Relaxed structures: P63mc BeO(10-10) on R-3m KErS2(10-14)

6 cells of BeO(10-10) on 2 of KErS2(10-14), with [1-210] along [1-210]; the film is strained by −1.3% and −1.6% in the plane and +0.6% along its normal. The learned potential PET-MAD placed the film on the substrate, for up to three pairs of terminations. DFT then relaxed up to 6 Å on each side of the interface, with the rest of the substrate held and the rest of the film rigid, and the same atoms of each slab alone.

The interface (84 Be, 14 Er, 14 K, 84 O and 28 S atoms), relaxed in r2SCAN+rVV10:
224
Lattice="7.9591 0 0 0 8.597 0 0 0 48" pbc="T T F"
K 0.006 6.032 6.597
K 3.986 6.032 6.597
S 1.993 8.497 6.594
S 5.972 8.497 6.594
Er 0 1.643 6.986
Er 3.98 1.643 6.986
S 1.992 3.563 6.952
S 5.971 3.563 6.952
S 0.001 1.759 9.636
S 3.98 1.759 9.636
Er 1.989 3.681 9.703
Er 5.969 3.681 9.703
K 1.992 7.913 9.705
K 5.971 7.913 9.705
S 0 5.531 9.881
S 3.979 5.531 9.881
S 1.99 3.672 12.486
S 5.969 3.672 12.486
K 0 1.228 12.672
K 3.979 1.228 12.672
Er 0 5.527 12.672
Er 3.979 5.527 12.672
S 1.99 7.382 12.858
S 5.969 7.382 12.858
S 0 5.514 15.398
S 3.979 5.514 15.398
K 1.99 3.071 15.584
K 5.969 3.071 15.584
Er 1.99 7.369 15.584
Er 5.969 7.369 15.584
S 0 0.627 15.77
S 3.979 0.627 15.77
S 1.99 7.356 18.311
S 5.969 7.356 18.311
Er 0 0.614 18.497
Er 3.979 0.614 18.497
K 0 4.913 18.497
K 3.979 4.913 18.497
S 1.99 2.469 18.683
S 5.969 2.469 18.683
S -0.001 0.597 21.217
S 3.979 0.61 21.195
Er 1.966 2.45 21.425
Er 5.992 2.45 21.425
K 1.963 6.742 21.394
K 5.994 6.742 21.394
S 3.978 4.29 21.589
S 7.958 4.279 21.697
K 3.978 0.008 24.154
S 1.992 2.413 24.213
S 5.963 2.413 24.213
K 7.957 0.031 24.283
Er 3.978 4.359 24.267
S 1.961 6.184 24.449
S 5.994 6.184 24.449
Er 7.957 4.332 24.538
O 3.976 4.031 26.527
Be 1.353 2.479 26.64
Be 6.598 2.479 26.64
O 1.27 4.037 26.601
O 6.681 4.037 26.601
Be 1.38 6.797 26.57
Be 6.572 6.797 26.569
O 1.326 8.344 26.621
O 6.626 8.344 26.621
O 3.976 8.325 26.666
Be 3.976 2.512 26.827
Be 3.976 6.835 26.868
Be 7.955 0.239 27.31
Be 2.63 0.253 27.32
Be 5.321 0.254 27.319
O 7.955 1.897 27.278
Be 2.612 4.579 27.306
Be 5.339 4.579 27.306
O 7.955 6.203 27.279
O 2.653 1.911 27.366
O 5.298 1.911 27.366
Be 7.955 4.585 27.393
O 2.655 6.188 27.399
O 5.297 6.188 27.399
Be 7.955 2.424 28.908
O 2.65 4.051 28.905
O 5.301 4.051 28.905
O 7.955 4.053 28.936
Be 7.955 6.74 28.889
O 2.646 8.355 28.944
O 5.305 8.355 28.944
O 7.955 8.357 28.929
Be 2.639 2.429 28.955
Be 5.312 2.429 28.955
Be 2.635 6.735 28.96
Be 5.317 6.735 28.96
Be 1.318 0.268 29.701
Be 3.976 0.269 29.704
Be 6.633 0.268 29.701
O 1.315 1.907 29.705
O 3.976 1.91 29.715
O 6.636 1.908 29.705
Be 1.324 4.574 29.706
Be 3.976 4.574 29.696
Be 6.627 4.574 29.706
O 1.312 6.2 29.709
O 3.976 6.202 29.724
O 6.64 6.2 29.709
Be 1.322 2.429 31.269
Be 3.975 2.429 31.269
Be 6.629 2.429 31.269
O 1.323 4.054 31.263
O 3.976 4.054 31.263
O 6.629 4.054 31.263
Be 1.322 6.728 31.269
Be 3.975 6.728 31.269
Be 6.629 6.728 31.269
O 1.323 8.352 31.263
O 3.976 8.352 31.263
O 6.629 8.352 31.263
Be 2.649 0.28 32.051
Be 5.302 0.28 32.051
Be 7.955 0.28 32.051
O 2.649 1.905 32.057
O 5.302 1.905 32.057
O 7.955 1.905 32.057
Be 2.649 4.579 32.051
Be 5.302 4.579 32.051
Be 7.955 4.579 32.051
O 2.649 6.204 32.057
O 5.302 6.204 32.057
O 7.955 6.204 32.057
Be 2.649 2.429 33.612
Be 5.302 2.429 33.612
Be 7.955 2.429 33.612
O 2.649 4.054 33.605
O 5.302 4.054 33.605
O 7.955 4.054 33.605
Be 2.649 6.728 33.612
Be 5.302 6.728 33.612
Be 7.955 6.728 33.612
O 2.649 8.352 33.605
O 5.302 8.352 33.605
O 7.955 8.352 33.605
Be 1.323 0.28 34.394
Be 3.976 0.28 34.394
Be 6.629 0.28 34.394
O 1.323 1.905 34.4
O 3.976 1.905 34.4
O 6.629 1.905 34.4
Be 1.323 4.579 34.394
Be 3.976 4.579 34.394
Be 6.629 4.579 34.394
O 1.323 6.204 34.4
O 3.976 6.204 34.4
O 6.629 6.204 34.4
O 1.323 4.054 35.948
O 3.976 4.054 35.948
O 6.629 4.054 35.948
O 1.323 8.352 35.948
O 3.976 8.352 35.948
O 6.629 8.352 35.948
Be 1.322 2.429 35.954
Be 3.975 2.429 35.954
Be 6.629 2.429 35.954
Be 1.322 6.728 35.954
Be 3.975 6.728 35.954
Be 6.629 6.728 35.954
Be 2.649 0.28 36.736
Be 5.302 0.28 36.736
Be 7.955 0.28 36.736
O 2.649 1.905 36.743
O 5.302 1.905 36.743
O 7.955 1.905 36.743
Be 2.649 4.579 36.736
Be 5.302 4.579 36.736
Be 7.955 4.579 36.736
O 2.649 6.204 36.743
O 5.302 6.204 36.743
O 7.955 6.204 36.743
Be 2.649 2.419 38.305
Be 5.302 2.419 38.305
Be 7.955 2.419 38.305
O 2.649 4.052 38.288
O 5.302 4.052 38.288
O 7.955 4.052 38.288
Be 2.649 6.717 38.305
Be 5.302 6.717 38.305
Be 7.955 6.717 38.305
O 2.649 8.35 38.288
O 5.302 8.35 38.288
O 7.955 8.35 38.288
Be 1.322 0.292 39.031
Be 3.975 0.292 39.031
Be 6.628 0.292 39.031
Be 1.322 4.591 39.031
Be 3.975 4.591 39.031
Be 6.628 4.591 39.031
O 1.322 1.903 39.074
O 3.975 1.903 39.074
O 6.628 1.903 39.074
O 1.322 6.201 39.074
O 3.975 6.201 39.074
O 6.628 6.201 39.074
O 1.322 4.052 40.648
O 3.975 4.052 40.648
O 6.628 4.052 40.648
O 1.322 8.351 40.648
O 3.975 8.351 40.648
O 6.628 8.351 40.648
Be 1.321 2.418 40.73
Be 3.974 2.418 40.73
Be 6.627 2.418 40.73
Be 1.321 6.717 40.73
Be 3.974 6.717 40.73
Be 6.627 6.717 40.73
Be 2.648 0.417 41.15
Be 5.301 0.417 41.15
Be 7.954 0.417 41.15
Be 2.648 4.716 41.15
Be 5.301 4.716 41.15
Be 7.954 4.716 41.15
O 2.647 1.89 41.392
O 5.3 1.89 41.392
O 7.953 1.89 41.392
O 2.647 6.189 41.392
O 5.3 6.189 41.392
O 7.953 6.189 41.392

The strained slab of P63mc BeO(10-10) alone (84 Be and 84 O atoms), relaxed in r2SCAN+rVV10:
168
Lattice="7.9591 0 0 0 8.597 0 0 0 28" pbc="T T F"
O 1.321 4.041 6.599
O 3.974 4.041 6.599
O 6.627 4.041 6.599
O 1.321 8.34 6.599
O 3.974 8.34 6.599
O 6.627 8.34 6.599
Be 1.321 2.57 6.831
Be 3.974 2.57 6.831
Be 6.627 2.57 6.831
Be 1.321 6.869 6.831
Be 3.974 6.869 6.831
Be 6.627 6.869 6.831
Be 2.648 0.273 7.253
Be 5.3 0.273 7.254
Be 7.954 0.273 7.253
O 2.648 1.91 7.339
O 5.301 1.91 7.339
O 7.954 1.91 7.339
Be 2.648 4.572 7.253
Be 5.3 4.572 7.254
Be 7.953 4.572 7.253
O 2.648 6.208 7.339
O 5.301 6.208 7.339
O 7.954 6.208 7.339
O 2.648 4.056 8.922
O 5.301 4.056 8.922
O 7.954 4.056 8.922
O 2.648 8.354 8.922
O 5.301 8.354 8.922
O 7.954 8.354 8.922
Be 2.648 2.443 8.96
Be 5.301 2.443 8.96
Be 7.954 2.443 8.961
Be 2.648 6.741 8.96
Be 5.301 6.741 8.961
Be 7.954 6.741 8.961
Be 1.321 0.27 9.691
Be 3.975 0.27 9.691
Be 6.628 0.27 9.691
O 1.322 1.908 9.709
O 3.974 1.907 9.709
O 6.627 1.907 9.709
Be 1.321 4.569 9.691
Be 3.974 4.568 9.691
Be 6.628 4.568 9.691
O 1.321 6.206 9.709
O 3.974 6.206 9.709
O 6.628 6.206 9.709
Be 1.322 2.433 11.266
Be 3.975 2.433 11.266
Be 6.628 2.433 11.266
O 1.322 4.057 11.26
O 3.975 4.057 11.26
O 6.628 4.057 11.26
Be 1.322 6.731 11.266
Be 3.975 6.731 11.266
Be 6.628 6.731 11.266
O 1.322 8.356 11.26
O 3.975 8.356 11.26
O 6.628 8.356 11.26
Be 2.648 0.284 12.048
Be 5.301 0.284 12.048
Be 7.954 0.284 12.048
Be 2.648 4.582 12.048
Be 5.301 4.582 12.048
Be 7.954 4.582 12.048
O 2.648 1.909 12.055
O 5.301 1.909 12.055
O 7.955 1.909 12.055
O 2.648 6.207 12.055
O 5.301 6.207 12.055
O 7.955 6.207 12.055
Be 2.648 2.433 13.609
Be 5.301 2.433 13.609
Be 7.954 2.433 13.609
O 2.648 4.057 13.603
O 5.302 4.057 13.603
O 7.955 4.057 13.603
Be 2.648 6.731 13.609
Be 5.301 6.731 13.609
Be 7.954 6.731 13.609
O 2.648 8.356 13.603
O 5.302 8.356 13.603
O 7.955 8.356 13.603
Be 1.322 0.284 14.391
Be 3.975 0.284 14.391
Be 6.628 0.284 14.391
O 1.322 1.909 14.398
O 3.975 1.909 14.398
O 6.628 1.909 14.398
Be 1.322 4.582 14.391
Be 3.975 4.582 14.391
Be 6.628 4.582 14.391
O 1.322 6.207 14.398
O 3.975 6.207 14.398
O 6.628 6.207 14.398
O 1.322 4.057 15.945
O 3.975 4.057 15.945
O 6.628 4.057 15.945
O 1.322 8.356 15.945
O 3.975 8.356 15.945
O 6.628 8.356 15.945
Be 1.322 2.433 15.952
Be 3.975 2.433 15.952
Be 6.628 2.433 15.952
Be 1.322 6.731 15.952
Be 3.975 6.731 15.952
Be 6.628 6.731 15.952
Be 2.648 0.284 16.734
Be 5.301 0.284 16.734
Be 7.954 0.284 16.734
O 2.648 1.909 16.74
O 5.301 1.909 16.74
O 7.955 1.909 16.74
Be 2.648 4.582 16.734
Be 5.301 4.582 16.734
Be 7.954 4.582 16.734
O 2.648 6.207 16.74
O 5.301 6.207 16.74
O 7.955 6.207 16.74
Be 2.648 2.422 18.302
Be 5.301 2.422 18.302
Be 7.954 2.422 18.302
O 2.648 4.055 18.286
O 5.301 4.055 18.286
O 7.954 4.055 18.286
Be 2.648 6.721 18.302
Be 5.301 6.721 18.302
Be 7.954 6.721 18.302
O 2.648 8.354 18.286
O 5.301 8.354 18.286
O 7.954 8.354 18.286
Be 1.322 0.296 19.028
Be 3.975 0.296 19.028
Be 6.628 0.296 19.028
Be 1.322 4.594 19.028
Be 3.975 4.594 19.028
Be 6.628 4.594 19.028
O 1.321 1.906 19.071
O 3.974 1.906 19.071
O 6.627 1.906 19.071
O 1.321 6.205 19.071
O 3.974 6.205 19.071
O 6.627 6.205 19.071
O 1.321 4.056 20.645
O 3.974 4.056 20.645
O 6.627 4.056 20.645
O 1.321 8.354 20.645
O 3.974 8.354 20.645
O 6.627 8.354 20.645
Be 1.32 2.422 20.728
Be 3.973 2.422 20.728
Be 6.626 2.422 20.728
Be 1.32 6.72 20.728
Be 3.973 6.72 20.728
Be 6.626 6.72 20.728
Be 2.647 0.421 21.147
Be 5.3 0.421 21.147
Be 7.953 0.421 21.147
Be 2.647 4.719 21.147
Be 5.3 4.719 21.147
Be 7.953 4.719 21.147
O 2.646 1.894 21.39
O 5.299 1.894 21.39
O 7.952 1.894 21.39
O 2.646 6.192 21.39
O 5.299 6.192 21.39
O 7.952 6.192 21.39
